Relaxed structures from a DFT study of Sc in place of Al paired with Sc in place of Al at the 180° domain wall on (11-20) in wurtzite AlN

They can include metastable forms and reference structures, such as a clean host or a free molecule. Learned potentials proposed many of the starting structures, and made any amorphous part.

The defect with the wall at one place (Al118N120Sc2), relaxed in r2SCAN+rVV10:
240
Lattice="9.9454 0 0 0 10.7515 0 -0.0003 2.6871 23.3518" pbc="T T T"
N 2.797 2.966 0.814
Al 4.71 2.977 0.82
N 7.768 2.967 0.815
Al 9.682 2.978 0.819
N 0.311 4.738 0.815
Al 2.225 4.728 0.82
N 5.281 4.739 0.815
Al 7.195 4.728 0.821
N 2.798 8.344 0.81
N 7.768 8.344 0.811
Al 4.711 8.354 0.816
Al 9.682 8.355 0.81
N 0.31 10.116 0.812
Al 2.225 10.105 0.818
N 5.282 10.116 0.814
Al 7.196 10.105 0.818
N 2.808 0.275 2.341
Al 4.697 0.273 2.337
N 7.78 0.275 2.341
Al 9.669 0.273 2.334
N 0.322 2.055 2.339
Al 2.211 2.059 2.337
N 5.294 2.057 2.343
Al 7.183 2.059 2.337
Al 4.697 5.648 2.337
Al 9.67 5.647 2.333
N 2.808 5.651 2.342
N 7.78 5.65 2.342
N 0.322 7.431 2.325
Al 2.211 7.435 2.33
N 5.294 7.432 2.338
Al 7.182 7.434 2.333
N 2.804 2.958 3.888
Al 4.7 2.958 3.891
N 7.776 2.957 3.889
Al 9.673 2.956 3.885
N 0.318 4.745 3.879
Al 2.214 4.748 3.889
N 5.29 4.749 3.889
Al 7.187 4.748 3.891
N 2.807 8.335 3.878
Al 4.702 8.335 3.885
N 7.774 8.335 3.882
Al 9.671 8.336 3.863
N 0.318 10.124 3.882
Al 2.215 10.124 3.888
N 5.29 10.126 3.889
Al 7.186 10.125 3.889
N 0.318 2.051 5.428
Al 2.216 2.061 5.437
N 5.29 2.06 5.439
Al 7.186 2.06 5.437
N 2.804 5.649 5.437
Al 4.702 5.646 5.437
N 7.779 5.647 5.438
Al 9.677 5.644 5.424
N 0.32 7.435 5.388
Al 2.215 7.44 5.423
N 5.294 7.436 5.432
Al 7.188 7.436 5.432
N 2.803 11.022 5.436
Al 4.701 11.021 5.438
N 7.778 11.02 5.438
Al 9.675 11.017 5.431
Al 9.674 8.322 6.927
N 2.808 2.957 6.985
Al 4.703 2.959 6.987
N 7.772 2.955 6.986
Al 9.668 2.955 6.964
N 0.317 4.726 6.957
Al 2.212 4.743 6.979
N 5.294 4.75 6.986
Al 7.188 4.748 6.985
N 2.819 8.343 6.966
Al 4.707 8.34 6.974
N 7.773 8.33 6.987
N 0.312 10.122 6.991
Al 2.215 10.127 6.987
N 5.296 10.129 6.989
Al 7.191 10.125 6.988
N 0.379 7.342 8.363
N 0.319 2.088 8.515
Al 2.209 2.068 8.54
N 5.294 2.064 8.541
Al 7.182 2.064 8.544
N 2.822 5.631 8.533
Al 4.702 5.639 8.54
N 7.777 5.646 8.543
Al 9.674 5.612 8.507
Al 2.244 7.413 8.493
N 5.27 7.435 8.532
Al 7.166 7.432 8.542
N 2.816 11.038 8.527
Al 4.699 11.034 8.535
N 7.773 11.027 8.542
Al 9.667 11.068 8.528
Sc 9.792 8.351 10.038
N 2.796 2.96 10.077
Al 4.711 2.978 10.069
N 7.767 2.967 10.071
Al 9.682 2.985 10.055
N 0.323 4.735 10.053
Al 2.233 4.727 10.063
N 5.275 4.743 10.073
Al 7.19 4.728 10.074
N 2.729 8.34 10.077
N 7.678 8.337 10.092
Al 4.707 8.357 10.066
N 5.243 10.132 10.079
Al 7.169 10.117 10.072
Al 2.257 10.163 10.081
N 0.359 10.303 10.08
Al 2.909 2.066 11.731
N 4.816 2.076 11.717
Al 7.872 2.058 11.718
N 9.788 2.124 11.715
Al 0.409 5.586 11.728
N 2.329 5.639 11.716
N 7.27 5.623 11.727
Al 5.369 5.651 11.719
N 9.703 7.277 11.731
Al 2.914 7.404 11.72
N 4.826 7.432 11.7
Al 7.819 7.389 11.714
N 2.362 11.048 11.741
Al 0.442 11.138 11.727
Al 5.371 11.06 11.717
N 7.276 11.05 11.698
Al 5.4 8.339 13.249
Al 7.852 10.171 13.241
N 9.723 10.3 13.245
Al 0.422 2.963 13.274
N 2.314 2.963 13.265
Al 5.399 2.964 13.253
N 7.287 2.956 13.259
Al 2.906 4.747 13.258
N 4.792 4.748 13.257
Al 7.88 4.742 13.258
N 9.772 4.731 13.286
Sc 0.363 8.344 13.305
N 2.429 8.335 13.26
N 7.322 8.344 13.267
Al 2.947 10.137 13.26
N 4.833 10.136 13.257
Al 2.909 2.065 14.815
N 4.803 2.068 14.808
Al 7.879 2.067 14.817
N 9.776 2.087 14.835
N 2.317 5.644 14.815
Al 5.391 5.634 14.813
N 7.279 5.625 14.814
Al 2.937 7.429 14.825
N 4.832 7.434 14.814
N 2.319 11.022 14.811
Al 5.396 11.03 14.819
N 7.283 11.031 14.821
Al 0.417 11.062 14.827
Al 0.414 5.612 14.853
Al 7.846 7.416 14.852
N 9.718 7.353 14.978
Al 0.423 2.953 16.386
N 2.32 2.955 16.367
Al 5.39 2.957 16.363
N 7.285 2.956 16.368
Al 2.905 4.747 16.369
N 4.799 4.747 16.365
Al 7.879 4.743 16.371
N 9.774 4.725 16.398
Al 0.418 8.321 16.422
N 2.319 8.33 16.368
Al 5.39 8.337 16.372
N 7.277 8.341 16.385
Al 2.902 10.125 16.363
N 4.798 10.127 16.361
Al 7.877 10.125 16.362
N 9.779 10.12 16.361
Al 0.416 5.643 17.931
N 2.315 5.645 17.917
Al 5.391 5.645 17.915
N 7.289 5.646 17.916
Al 2.905 7.435 17.922
N 4.8 7.435 17.918
Al 7.878 7.437 17.927
Al 0.418 11.016 17.92
N 2.315 11.019 17.914
Al 5.392 11.02 17.913
N 7.29 11.02 17.914
Al 2.907 12.81 17.916
N 4.803 12.81 17.913
Al 7.877 12.81 17.916
N 9.775 12.802 17.925
N 9.774 7.433 17.962
Al 0.419 2.955 19.467
N 2.317 2.956 19.464
Al 5.393 2.957 19.461
N 7.289 2.957 19.464
Al 2.906 4.747 19.463
N 4.803 4.748 19.463
Al 7.879 4.747 19.464
N 9.775 4.743 19.475
Al 0.422 8.334 19.488
N 2.319 8.334 19.471
Al 5.391 8.333 19.465
N 7.286 8.334 19.473
Al 2.907 10.123 19.462
N 4.803 10.124 19.462
Al 7.878 10.123 19.463
N 9.775 10.122 19.468
Al 0.423 5.646 21.022
N 2.313 5.649 21.012
Al 5.396 5.646 21.015
N 7.285 5.649 21.012
Al 2.911 7.433 21.02
N 4.799 7.43 21.013
Al 7.882 7.433 21.021
N 9.771 7.429 21.026
Al 0.423 11.024 21.016
N 2.313 11.025 21.009
Al 5.396 11.023 21.013
N 7.285 11.026 21.009
Al 2.91 12.809 21.015
N 4.799 12.807 21.009
Al 7.882 12.809 21.015
N 9.771 12.806 21.014
Al 0.411 2.977 22.534
N 2.325 2.966 22.538
Al 5.383 2.977 22.532
N 7.296 2.966 22.538
Al 2.897 4.727 22.534
N 4.811 4.739 22.539
Al 7.869 4.727 22.534
N 9.783 4.737 22.542
N 2.325 8.343 22.541
N 7.296 8.342 22.542
Al 0.411 8.354 22.54
Al 5.383 8.353 22.535
Al 2.898 10.104 22.531
N 4.812 10.115 22.536
Al 7.867 10.104 22.531
N 9.782 10.114 22.535

The defect with the wall at one place (Al118N120Sc2), relaxed in r2SCAN+rVV10:
240
Lattice="9.9454 0 0 0 10.7515 0 -0.0003 2.6871 23.3518" pbc="T T T"
N 2.804 2.966 0.817
Al 4.718 2.977 0.823
N 7.775 2.966 0.818
Al 9.69 2.977 0.822
N 0.318 4.737 0.818
Al 2.232 4.727 0.823
N 5.288 4.739 0.818
Al 7.202 4.728 0.823
N 2.805 8.343 0.813
N 7.775 8.343 0.814
Al 4.718 8.354 0.82
Al 9.689 8.355 0.814
N 0.317 10.115 0.816
Al 2.232 10.104 0.821
N 5.289 10.116 0.817
Al 7.203 10.105 0.821
N 2.815 0.274 2.344
Al 4.704 0.272 2.34
N 7.787 0.274 2.344
Al 9.677 0.273 2.337
N 0.329 2.054 2.342
Al 2.218 2.058 2.34
N 5.301 2.056 2.346
Al 7.19 2.058 2.34
N 2.815 5.65 2.345
Al 4.704 5.647 2.341
N 7.787 5.65 2.345
Al 9.677 5.647 2.336
N 0.329 7.43 2.328
Al 2.219 7.434 2.334
N 5.301 7.431 2.342
Al 7.189 7.433 2.335
N 2.811 2.957 3.891
Al 4.707 2.957 3.894
N 7.783 2.956 3.891
Al 9.681 2.955 3.888
N 0.325 4.744 3.882
Al 2.221 4.747 3.892
N 5.297 4.748 3.892
Al 7.194 4.747 3.893
N 2.814 8.334 3.882
Al 4.709 8.333 3.89
N 7.781 8.334 3.884
Al 9.678 8.335 3.867
N 0.325 10.123 3.885
Al 2.222 10.123 3.891
N 5.297 10.125 3.892
Al 7.193 10.124 3.892
N 0.326 2.051 5.43
Al 2.223 2.059 5.439
N 5.297 2.058 5.442
Al 7.193 2.058 5.439
N 2.812 5.647 5.44
Al 4.708 5.645 5.441
N 7.786 5.646 5.439
Al 9.684 5.643 5.425
N 0.326 7.433 5.393
Al 2.222 7.438 5.428
N 5.3 7.435 5.437
Al 7.194 7.435 5.433
N 2.81 11.02 5.44
Al 4.708 11.02 5.441
N 7.785 11.02 5.44
Al 9.682 11.016 5.434
Al 9.682 8.322 6.933
N 2.816 2.956 6.987
Al 4.71 2.957 6.992
N 7.78 2.955 6.987
Al 9.677 2.953 6.969
N 0.326 4.725 6.958
Al 2.221 4.743 6.985
N 5.301 4.748 6.99
Al 7.195 4.747 6.987
N 2.824 8.341 6.97
Al 4.71 8.337 6.983
N 7.781 8.33 6.987
N 0.321 10.12 6.993
Al 2.223 10.125 6.993
N 5.302 10.127 6.993
Al 7.198 10.125 6.991
N 0.382 7.353 8.377
N 0.324 2.087 8.52
Al 2.221 2.068 8.538
N 5.297 2.068 8.547
Al 7.192 2.065 8.54
N 2.822 5.625 8.541
Al 4.709 5.635 8.543
N 7.783 5.644 8.54
Al 9.686 5.613 8.503
Al 2.254 7.417 8.504
N 5.268 7.434 8.54
Al 7.163 7.429 8.53
N 2.817 11.031 8.534
Al 4.705 11.03 8.536
N 7.781 11.022 8.544
Al 9.683 11.062 8.528
N 2.813 2.956 10.096
Al 4.701 2.964 10.102
N 7.787 2.963 10.09
Al 9.678 2.963 10.082
N 0.328 4.731 10.069
Al 2.22 4.742 10.097
N 5.308 4.748 10.098
Al 7.194 4.747 10.097
N 2.778 8.344 10.088
Al 4.7 8.339 10.106
N 7.671 8.335 10.094
Sc 9.737 8.344 10.051
N 5.267 10.136 10.098
Al 7.153 10.137 10.095
Al 2.248 10.171 10.113
N 0.377 10.3 10.109
N 0.312 2.124 11.64
Al 2.228 2.057 11.637
N 5.284 2.076 11.638
Al 7.192 2.065 11.624
N 2.83 5.623 11.628
N 7.771 5.639 11.639
Al 9.691 5.585 11.627
Al 4.731 5.651 11.637
N 0.397 7.277 11.624
Al 2.282 7.389 11.642
Al 7.186 7.404 11.635
N 7.739 11.048 11.614
Al 4.73 11.06 11.638
Al 9.659 11.138 11.627
N 5.274 7.431 11.655
N 2.824 11.05 11.656
Al 0.418 2.985 13.3
N 2.333 2.967 13.284
Al 5.39 2.978 13.286
N 7.304 2.96 13.277
Al 2.91 4.728 13.281
N 4.825 4.743 13.282
Al 7.867 4.727 13.291
N 9.778 4.735 13.302
N 2.422 8.337 13.263
N 7.372 8.34 13.278
Sc 0.308 8.35 13.317
Al 5.394 8.356 13.289
Al 2.931 10.116 13.283
N 4.858 10.132 13.275
Al 7.843 10.163 13.274
N 9.741 10.302 13.274
Al 2.918 2.064 14.81
N 4.806 2.064 14.814
Al 7.891 2.068 14.815
N 9.781 2.088 14.839
Al 0.426 5.612 14.848
N 2.323 5.646 14.812
Al 5.398 5.639 14.816
N 7.278 5.631 14.822
Al 2.934 7.432 14.813
N 4.831 7.434 14.823
N 2.327 11.026 14.813
Al 5.402 11.033 14.819
N 7.284 11.038 14.828
Al 0.433 11.068 14.826
Al 7.857 7.412 14.862
N 9.722 7.342 14.992
Al 0.432 2.955 16.391
N 2.328 2.955 16.369
Al 5.397 2.959 16.368
N 7.292 2.956 16.37
Al 2.912 4.747 16.37
N 4.806 4.749 16.369
Al 7.888 4.742 16.376
N 9.783 4.725 16.399
Al 0.426 8.321 16.427
N 2.327 8.329 16.368
Al 5.393 8.34 16.381
N 7.281 8.343 16.389
Al 2.91 10.124 16.366
N 4.804 10.129 16.365
Al 7.886 10.127 16.367
N 9.788 10.121 16.363
Al 0.423 5.644 17.932
N 2.321 5.646 17.918
Al 5.398 5.645 17.918
N 7.296 5.648 17.919
Al 2.912 7.435 17.923
N 4.806 7.435 17.923
Al 7.885 7.439 17.931
Al 0.426 11.016 17.922
N 2.322 11.02 17.916
Al 5.399 11.021 17.916
N 7.297 11.021 17.918
Al 2.915 12.811 17.918
N 4.811 12.811 17.916
Al 7.884 12.811 17.918
N 9.782 12.802 17.928
N 9.781 7.434 17.966
Al 0.427 2.955 19.47
N 2.324 2.956 19.466
Al 5.4 2.958 19.464
N 7.297 2.957 19.467
Al 2.913 4.747 19.465
N 4.81 4.748 19.467
Al 7.886 4.747 19.467
N 9.782 4.744 19.477
Al 0.43 8.335 19.491
N 2.326 8.334 19.473
Al 5.398 8.334 19.469
N 7.293 8.334 19.477
Al 2.914 10.124 19.465
N 4.81 10.125 19.465
Al 7.885 10.123 19.466
N 9.783 10.123 19.471
Al 0.43 5.646 21.024
N 2.32 5.649 21.014
Al 5.403 5.647 21.019
N 7.292 5.649 21.015
Al 2.918 7.433 21.022
N 4.806 7.431 21.016
Al 7.889 7.433 21.024
N 9.778 7.429 21.029
Al 0.431 11.024 21.019
N 2.321 11.026 21.012
Al 5.403 11.024 21.017
N 7.292 11.026 21.012
Al 2.917 12.81 21.017
N 4.807 12.807 21.012
Al 7.889 12.81 21.018
N 9.779 12.806 21.017
Al 0.418 2.977 22.537
N 2.332 2.966 22.541
Al 5.39 2.977 22.536
N 7.304 2.966 22.541
Al 2.905 4.727 22.536
N 4.818 4.739 22.542
Al 7.876 4.727 22.537
N 9.79 4.737 22.544
N 2.333 8.342 22.544
N 7.303 8.342 22.545
Al 0.418 8.354 22.543
Al 5.39 8.353 22.538
Al 2.905 10.104 22.534
N 4.819 10.115 22.54
Al 7.875 10.104 22.534
N 9.789 10.114 22.538

The defect with the wall at one place (Al118N120Sc2), relaxed in r2SCAN+rVV10:
240
Lattice="9.9454 0 0 0 10.7515 0 -0.0003 2.6871 23.3518" pbc="T T T"
N 2.804 2.966 0.817
Al 4.718 2.977 0.822
N 7.775 2.966 0.817
Al 9.689 2.977 0.822
N 0.318 4.737 0.818
Al 2.232 4.727 0.824
N 5.288 4.739 0.817
Al 7.202 4.728 0.823
N 2.805 8.344 0.813
N 7.774 8.343 0.813
Al 4.718 8.354 0.819
Al 9.689 8.355 0.813
N 0.317 10.115 0.815
Al 2.232 10.105 0.821
N 5.289 10.116 0.816
Al 7.203 10.105 0.821
N 2.815 0.275 2.343
Al 4.704 0.272 2.34
N 7.787 0.274 2.344
Al 9.677 0.273 2.336
N 0.329 2.055 2.342
Al 2.218 2.058 2.339
N 5.301 2.056 2.346
Al 7.19 2.058 2.34
Al 4.704 5.647 2.34
N 7.787 5.65 2.345
Al 9.677 5.647 2.336
N 2.815 5.65 2.345
N 0.329 7.43 2.328
Al 2.219 7.434 2.333
N 5.301 7.431 2.341
Al 7.189 7.434 2.336
N 2.811 2.958 3.89
Al 4.708 2.958 3.894
N 7.783 2.956 3.892
Al 9.681 2.956 3.888
N 0.325 4.745 3.882
Al 2.221 4.748 3.892
N 5.297 4.748 3.892
Al 7.194 4.748 3.893
N 2.814 8.335 3.881
Al 4.709 8.334 3.889
N 7.782 8.334 3.885
Al 9.678 8.335 3.867
N 0.325 10.123 3.885
Al 2.223 10.124 3.89
N 5.297 10.125 3.892
Al 7.193 10.125 3.893
N 0.326 2.052 5.43
Al 2.224 2.06 5.439
N 5.298 2.059 5.442
Al 7.194 2.059 5.44
N 2.812 5.648 5.44
Al 4.709 5.646 5.441
N 7.786 5.646 5.44
Al 9.684 5.644 5.426
N 0.326 7.434 5.393
Al 2.222 7.439 5.426
N 5.301 7.436 5.436
Al 7.195 7.436 5.434
N 2.812 11.022 5.438
Al 4.709 11.021 5.441
N 7.785 11.02 5.442
Al 9.682 11.018 5.434
Al 9.682 8.323 6.932
N 2.816 2.958 6.986
Al 4.711 2.958 6.991
N 7.781 2.955 6.99
Al 9.678 2.954 6.97
N 0.326 4.727 6.959
Al 2.221 4.745 6.985
N 5.3 4.748 6.99
Al 7.195 4.747 6.988
N 2.824 8.343 6.967
Al 4.711 8.338 6.979
N 7.781 8.33 6.991
N 0.322 10.122 6.991
Al 2.224 10.127 6.989
N 5.304 10.127 6.993
Al 7.199 10.125 6.994
N 0.381 7.355 8.377
N 0.326 2.088 8.521
Al 2.223 2.071 8.538
N 5.3 2.068 8.546
Al 7.194 2.066 8.546
N 2.821 5.628 8.542
Al 4.709 5.634 8.544
N 7.783 5.645 8.543
Al 9.686 5.612 8.505
Al 2.253 7.42 8.5
N 5.268 7.433 8.534
Al 7.162 7.43 8.536
N 2.821 11.035 8.527
Al 4.709 11.031 8.537
N 7.783 11.022 8.549
Al 9.685 11.062 8.528
N 2.813 2.957 10.096
Al 4.71 2.96 10.098
N 7.782 2.955 10.1
Al 9.679 2.963 10.079
N 0.32 4.738 10.074
Al 2.219 4.744 10.093
Al 7.197 4.749 10.097
N 5.304 4.751 10.099
N 2.781 8.346 10.08
Al 4.707 8.341 10.091
N 7.657 8.328 10.109
Sc 9.732 8.336 10.051
N 5.272 10.143 10.1
Al 7.165 10.139 10.102
Al 2.251 10.175 10.098
N 0.376 10.296 10.105
N 0.426 7.277 11.632
Al 2.275 7.4 11.642
N 0.325 2.129 11.652
Al 2.215 2.083 11.66
N 5.305 2.073 11.657
Al 7.191 2.07 11.664
N 2.834 5.614 11.655
Al 4.71 5.629 11.661
N 7.777 5.641 11.661
Al 9.674 5.58 11.658
N 5.247 7.434 11.666
Al 7.151 7.427 11.684
Al 4.714 11.043 11.661
N 7.777 11.028 11.658
N 2.839 11.057 11.655
Al 9.675 11.113 11.655
N 2.804 2.966 13.201
Al 4.719 2.98 13.189
N 7.771 2.96 13.201
Al 9.686 2.978 13.208
N 0.309 4.731 13.22
Al 2.225 4.729 13.195
N 5.289 4.742 13.196
Al 7.2 4.725 13.199
N 7.722 8.321 13.226
Sc 9.846 8.346 13.25
N 2.728 8.358 13.21
Al 4.694 8.361 13.2
N 5.268 10.124 13.195
Al 7.196 10.101 13.193
Al 2.261 10.18 13.192
N 0.363 10.307 13.185
Al 7.869 2.04 14.842
Al 2.917 2.057 14.846
N 4.827 2.062 14.829
N 2.328 5.648 14.837
N 7.287 5.637 14.842
Al 5.376 5.662 14.835
N 4.795 7.432 14.83
Al 5.383 11.044 14.837
N 7.298 11.026 14.829
N 9.783 2.077 14.855
Al 0.413 5.62 14.879
Al 2.886 7.416 14.854
Al 7.852 7.398 14.869
N 2.36 11.046 14.857
Al 0.444 11.089 14.861
N 9.748 7.342 15.004
Al 0.431 2.954 16.384
N 2.322 2.963 16.373
Al 5.403 2.961 16.362
N 7.289 2.956 16.371
Al 2.915 4.747 16.369
N 4.803 4.747 16.367
Al 7.885 4.739 16.369
N 9.774 4.718 16.402
Al 0.426 8.327 16.429
N 2.317 8.339 16.382
Al 5.393 8.336 16.364
N 7.278 8.338 16.381
Al 2.921 10.124 16.373
N 4.808 10.122 16.366
Al 7.886 10.12 16.355
N 9.783 10.12 16.361
Al 0.42 5.644 17.933
N 2.32 5.646 17.919
Al 5.398 5.645 17.918
N 7.295 5.644 17.918
Al 2.912 7.435 17.929
N 4.807 7.435 17.917
Al 7.881 7.436 17.929
Al 0.426 11.016 17.924
N 2.323 11.02 17.921
Al 5.403 11.02 17.916
N 7.299 11.017 17.912
Al 2.914 12.811 17.921
N 4.811 12.811 17.913
Al 7.886 12.808 17.919
N 9.783 12.802 17.927
N 9.777 7.434 17.967
Al 0.426 2.954 19.469
N 2.324 2.957 19.467
Al 5.399 2.956 19.462
N 7.296 2.955 19.466
Al 2.912 4.747 19.465
N 4.809 4.747 19.465
Al 7.885 4.746 19.466
N 9.781 4.743 19.477
Al 0.428 8.333 19.492
N 2.325 8.334 19.476
Al 5.398 8.333 19.465
N 7.292 8.333 19.474
Al 2.914 10.124 19.467
N 4.811 10.124 19.464
Al 7.885 10.122 19.463
N 9.782 10.122 19.471
Al 0.429 5.646 21.024
N 2.32 5.649 21.015
Al 5.403 5.646 21.017
N 7.292 5.648 21.014
Al 2.918 7.433 21.023
N 4.806 7.43 21.014
Al 7.888 7.433 21.023
N 9.777 7.428 21.03
Al 0.43 11.024 21.019
N 2.32 11.026 21.014
Al 5.403 11.023 21.016
N 7.292 11.025 21.011
Al 2.917 12.809 21.018
N 4.806 12.807 21.011
Al 7.889 12.809 21.018
N 9.778 12.806 21.016
Al 0.417 2.977 22.536
N 2.332 2.966 22.541
Al 5.39 2.977 22.535
N 7.303 2.965 22.541
Al 2.904 4.727 22.537
N 4.818 4.739 22.541
Al 7.875 4.727 22.537
N 9.789 4.737 22.544
N 2.332 8.342 22.545
N 7.302 8.342 22.544
Al 0.418 8.353 22.544
Al 5.389 8.352 22.537
Al 2.905 10.104 22.535
N 4.819 10.115 22.539
Al 7.874 10.103 22.533
N 9.789 10.114 22.538

The defect with the wall at one place (Al118N120Sc2), relaxed in r2SCAN+rVV10:
240
Lattice="9.9454 0 0 0 10.7515 0 -0.0003 2.6871 23.3518" pbc="T T T"
N 2.805 2.966 0.817
Al 4.719 2.978 0.823
N 7.776 2.966 0.817
Al 9.69 2.978 0.821
N 0.318 4.738 0.817
Al 2.233 4.728 0.824
N 5.29 4.74 0.818
Al 7.204 4.728 0.822
N 2.806 8.344 0.813
N 7.776 8.343 0.813
Al 4.719 8.355 0.82
Al 9.69 8.355 0.813
N 0.318 10.116 0.815
Al 2.232 10.105 0.821
N 5.29 10.117 0.817
Al 7.204 10.105 0.821
N 2.815 0.275 2.344
Al 4.704 0.273 2.341
N 7.787 0.274 2.345
Al 9.677 0.273 2.337
N 0.329 2.055 2.342
Al 2.218 2.059 2.34
N 5.301 2.057 2.346
Al 7.19 2.058 2.34
Al 4.704 5.648 2.341
N 7.787 5.65 2.345
Al 9.677 5.647 2.336
N 2.815 5.65 2.346
N 0.329 7.431 2.329
Al 2.219 7.434 2.334
N 5.301 7.432 2.342
Al 7.189 7.434 2.335
N 2.81 2.958 3.891
Al 4.707 2.958 3.895
N 7.782 2.956 3.892
Al 9.68 2.956 3.889
N 0.324 4.745 3.882
Al 2.221 4.748 3.893
N 5.296 4.749 3.893
Al 7.193 4.747 3.893
N 2.813 8.335 3.883
Al 4.708 8.334 3.889
N 7.781 8.334 3.885
Al 9.677 8.335 3.868
N 0.324 10.123 3.886
Al 2.222 10.124 3.891
N 5.296 10.125 3.892
Al 7.192 10.124 3.893
N 0.324 2.052 5.432
Al 2.222 2.06 5.44
N 5.296 2.059 5.442
Al 7.192 2.059 5.441
N 2.81 5.648 5.441
Al 4.707 5.646 5.442
N 7.784 5.646 5.44
Al 9.682 5.644 5.427
N 0.324 7.434 5.395
Al 2.22 7.439 5.428
N 5.299 7.436 5.436
Al 7.193 7.436 5.434
N 2.809 11.021 5.439
Al 4.707 11.02 5.442
N 7.783 11.02 5.443
Al 9.68 11.017 5.435
Al 9.679 8.323 6.936
N 2.814 2.957 6.987
Al 4.708 2.958 6.992
N 7.779 2.955 6.99
Al 9.675 2.954 6.971
N 0.323 4.727 6.961
Al 2.219 4.744 6.986
N 5.298 4.748 6.991
Al 7.192 4.747 6.988
N 2.82 8.341 6.971
Al 4.707 8.338 6.98
N 7.778 8.33 6.99
N 0.318 10.122 6.994
Al 2.221 10.127 6.991
N 5.3 10.127 6.994
Al 7.196 10.125 6.995
N 0.376 7.354 8.382
N 0.323 2.089 8.524
Al 2.22 2.07 8.539
N 5.297 2.067 8.547
Al 7.191 2.066 8.546
N 2.817 5.627 8.544
Al 4.705 5.634 8.545
N 7.778 5.645 8.542
Al 9.681 5.612 8.506
Al 2.247 7.418 8.504
N 5.263 7.433 8.536
Al 7.158 7.43 8.534
N 2.817 11.033 8.53
Al 4.706 11.03 8.538
Al 9.68 11.062 8.531
N 7.779 11.023 8.55
N 2.809 2.955 10.097
Al 4.706 2.958 10.1
N 7.781 2.957 10.099
Al 9.678 2.963 10.085
N 0.317 4.742 10.078
Al 2.216 4.745 10.097
N 5.3 4.749 10.099
Al 7.194 4.749 10.098
N 2.764 8.343 10.087
Al 4.691 8.339 10.094
N 7.658 8.33 10.104
Sc 9.736 8.334 10.061
N 5.266 10.139 10.102
Al 7.162 10.139 10.105
Al 2.245 10.174 10.102
N 0.369 10.295 10.107
N 0.321 2.13 11.66
Al 2.217 2.08 11.658
N 5.298 2.076 11.659
Al 7.191 2.073 11.657
N 2.822 5.609 11.66
Al 4.703 5.623 11.657
N 7.771 5.641 11.66
Al 9.675 5.584 11.659
N 0.412 7.294 11.668
Al 2.271 7.404 11.662
N 5.226 7.432 11.662
Al 7.126 7.426 11.659
N 2.826 11.046 11.661
Al 4.706 11.041 11.658
N 7.772 11.027 11.661
Al 9.679 11.107 11.659
N 2.812 2.96 13.22
Al 4.702 2.961 13.22
N 7.784 2.958 13.217
Al 9.674 2.964 13.235
N 0.321 4.735 13.238
Al 2.213 4.743 13.224
N 5.304 4.745 13.216
Al 7.19 4.744 13.223
N 2.769 8.348 13.237
Al 4.685 8.343 13.232
N 7.659 8.329 13.217
N 5.271 10.136 13.215
Al 7.159 10.135 13.219
Al 2.242 10.173 13.223
N 0.373 10.293 13.212
Sc 9.728 8.338 13.276
Al 7.201 2.044 14.747
N 5.29 2.062 14.748
Al 4.717 5.652 14.746
N 0.312 2.085 14.775
Al 2.228 2.054 14.754
N 2.814 5.635 14.751
N 7.767 5.645 14.759
Al 9.69 5.623 14.785
Al 2.26 7.4 14.797
N 5.247 7.427 14.767
Al 7.159 7.401 14.757
N 2.812 11.048 14.769
N 7.772 11.027 14.75
Al 4.718 11.054 14.752
Al 9.69 11.085 14.765
N 0.368 7.334 14.918
Al 0.421 2.979 16.412
N 2.336 2.969 16.394
Al 5.39 2.975 16.391
N 7.301 2.957 16.387
Al 2.911 4.728 16.395
N 4.826 4.74 16.389
Al 7.864 4.72 16.401
N 9.771 4.72 16.418
N 7.293 8.333 16.385
N 2.367 8.358 16.414
Al 5.376 8.356 16.4
Al 2.918 10.12 16.398
N 4.831 10.126 16.384
Al 7.874 10.094 16.384
N 9.795 10.109 16.38
Al 0.452 8.349 16.455
Al 0.429 5.649 17.919
Al 5.406 5.647 17.917
N 7.293 5.649 17.922
N 2.322 5.653 17.916
Al 2.928 7.436 17.932
N 4.813 7.431 17.928
Al 7.889 7.434 17.916
Al 0.433 11.02 17.914
N 2.323 11.029 17.922
Al 5.411 11.024 17.913
N 7.301 11.019 17.914
Al 2.921 12.812 17.917
N 4.81 12.807 17.918
Al 7.892 12.806 17.912
N 9.781 12.8 17.925
N 9.778 7.433 17.954
Al 0.43 2.957 19.469
N 2.327 2.958 19.467
Al 5.404 2.959 19.465
N 7.3 2.955 19.463
Al 2.915 4.749 19.466
N 4.812 4.749 19.466
Al 7.891 4.746 19.467
N 9.787 4.747 19.472
Al 0.431 8.334 19.488
N 2.328 8.334 19.477
Al 5.406 8.335 19.471
N 7.3 8.333 19.469
Al 2.918 10.125 19.467
N 4.815 10.126 19.464
Al 7.891 10.122 19.464
N 9.788 10.124 19.467
Al 0.433 5.646 21.021
Al 5.405 5.647 21.018
N 7.295 5.649 21.013
N 2.323 5.651 21.014
Al 2.921 7.434 21.024
N 4.81 7.431 21.016
Al 7.891 7.433 21.02
N 9.78 7.429 21.026
Al 0.434 11.024 21.016
N 2.323 11.027 21.013
Al 5.406 11.024 21.015
N 7.295 11.025 21.01
Al 2.92 12.811 21.017
N 4.809 12.808 21.012
Al 7.892 12.809 21.016
N 9.781 12.807 21.014
Al 0.419 2.978 22.536
N 2.334 2.967 22.541
Al 5.392 2.977 22.535
N 7.306 2.965 22.54
Al 2.906 4.728 22.537
N 4.82 4.739 22.542
Al 7.878 4.727 22.536
N 9.792 4.738 22.543
N 2.334 8.343 22.546
N 7.305 8.342 22.543
Al 0.42 8.354 22.542
Al 5.392 8.354 22.538
Al 2.907 10.105 22.535
N 4.821 10.116 22.539
Al 7.877 10.103 22.533
N 9.791 10.115 22.536
